Relaxed structures from a DFT study of the gas-phase reaction SiCl3(CH2CH2CH3) + Si(NH2)4 → Si(NH2)3(NHSiCl2(CH2CH2CH3)) + HCl; second reactant: a molecular model of an amino group, surface modeled: silicon nitride

They can include metastable forms and fragments. Learned potentials proposed many of the starting structures.

A free molecule (3 C, 2 Cl, 14 H, 4 N and 2 Si atoms, singlet), relaxed in ωB97X-D3(BJ):
25
pbc="F F F"
C -0.127 -0.196 -3.364
H 0.585 0.352 -4.001
H -0.471 -1.08 -3.925
H -1.004 0.453 -3.202
C 0.507 -0.602 -2.034
H 0.87 0.297 -1.505
H 1.401 -1.22 -2.223
C -0.459 -1.37 -1.122
H -1.363 -0.771 -0.918
H -0.797 -2.303 -1.603
Si 0.276 -1.8 0.518
Cl -1.132 -2.89 1.57
Cl 1.881 -3.061 0.251
N 0.843 -0.482 1.423
H 1.78 -0.566 1.791
Si 0.025 1.018 1.713
N 0.184 2.327 0.62
H -0.283 2.308 -0.273
H 1.036 2.863 0.586
N -1.628 0.578 1.577
H -1.974 -0.258 2.025
H -2.336 1.294 1.53
N 0.745 1.6 3.158
H 0.539 2.534 3.477
H 0.901 0.975 3.933

The products' complex (3 C, 3 Cl, 15 H, 4 N and 2 Si atoms, singlet), relaxed in ωB97X-D3(BJ):
27
pbc="F F F"
C 2.277 -3.703 -1.587
H 2.123 -4.743 -1.913
H 2.664 -3.133 -2.448
H 3.06 -3.704 -0.811
C 0.981 -3.088 -1.059
H 0.206 -3.127 -1.842
H 0.597 -3.693 -0.221
C 1.158 -1.636 -0.595
H 1.528 -1.008 -1.425
H 1.918 -1.576 0.205
Si -0.38 -0.836 0.047
Cl 1.897 3.545 -0.128
Cl -1.124 -1.953 1.615
Cl -1.849 -0.9 -1.393
N -2.591 1.214 1.562
H -2.514 0.354 2.079
H -3.522 1.595 1.546
Si -1.273 1.99 0.835
N -1.881 2.937 -0.448
H -1.255 3.579 -0.914
H -2.5 2.498 -1.113
N -0.345 3.179 1.754
H -0.842 4.04 1.956
H 0.061 2.829 2.615
N -0.097 0.76 0.548
H 0.872 3.472 0.804
H 0.831 1.11 0.332
